Relaxed surfaces of YMg2Ga4 (Immm)

Miller indices refer to the conventional cell with roughly a = 4.1 Å, b = 16.7 Å, c = 4.2 Å. A slab's termination, or an adsorbate's site, needn't be the most stable one. Unless it was free, the lattice is the bulk crystal's, which may come from another functional.

A (010) slab (4 Ga, 2 Mg and 1 Y atoms), relaxed in RPBE:
7
Lattice="4.1858 0 0 0 4.191 0 0 0 21.6982" pbc="T T F"
Mg 0 2.096 7.77
Ga 2.093 0 8.017
Ga 2.093 2.096 9.602
Y 0 0 10.849
Ga 2.093 2.096 12.097
Ga 2.093 0 13.682
Mg 0 2.096 13.928

A (010) slab with H added as an adsorbate (8 Ga, 1 H, 4 Mg and 2 Y atoms), relaxed in RPBE with the first 8 atoms held:
15
Lattice="4.1858 4.191 0 -4.1858 4.191 0 0 0 21.6982" pbc="T T F"
Mg 0 2.096 6.52
Mg 0 6.287 6.52
Ga -2.093 4.191 6.767
Ga 2.093 4.191 6.767
Ga -2.093 2.096 8.352
Ga 2.093 2.096 8.352
Y 0 0 9.599
Y 0 4.191 9.599
Ga -2.122 6.23 10.849
Ga -2.107 2.165 10.859
Ga 2.427 4.199 12.262
Mg 0.035 2.429 12.65
Ga -2.262 4.206 12.551
Mg 0.021 6.005 12.624
H 1.35 4.139 13.555

A (010) slab with H added as an adsorbate (8 Ga, 1 H, 4 Mg and 2 Y atoms), relaxed in RPBE with the first 8 atoms held:
15
Lattice="4.1858 4.191 0 -4.1858 4.191 0 0 0 21.6982" pbc="T T F"
Mg 0 2.096 6.52
Mg 0 6.287 6.52
Ga -2.093 4.191 6.767
Ga 2.093 4.191 6.767
Ga -2.093 2.096 8.352
Ga 2.093 2.096 8.352
Y 0 0 9.599
Y 0 4.191 9.599
Ga -1.992 2.1 10.855
Ga 1.985 2.1 10.855
Ga -2.114 4.197 12.309
Ga 2.106 4.196 12.308
Mg -0.004 6.275 12.652
Mg -0.006 2.142 13.071
H -0.001 2.064 14.806

A (010) slab (8 Ga, 4 Mg and 2 Y atoms), relaxed in RPBE with the first 8 atoms held:
14
Lattice="4.1858 4.191 0 -4.1858 4.191 0 0 0 21.6982" pbc="T T F"
Mg 0 2.096 6.52
Mg 0 6.287 6.52
Ga -2.093 4.191 6.767
Ga 2.093 4.191 6.767
Ga -2.093 2.096 8.352
Ga 2.093 2.096 8.352
Y 0 0 9.599
Y 0 4.191 9.599
Ga -2.093 2.096 10.843
Ga 2.093 2.095 10.843
Ga -2.102 4.191 12.42
Ga 2.102 4.191 12.419
Mg 0 2.108 12.681
Mg 0 6.274 12.681
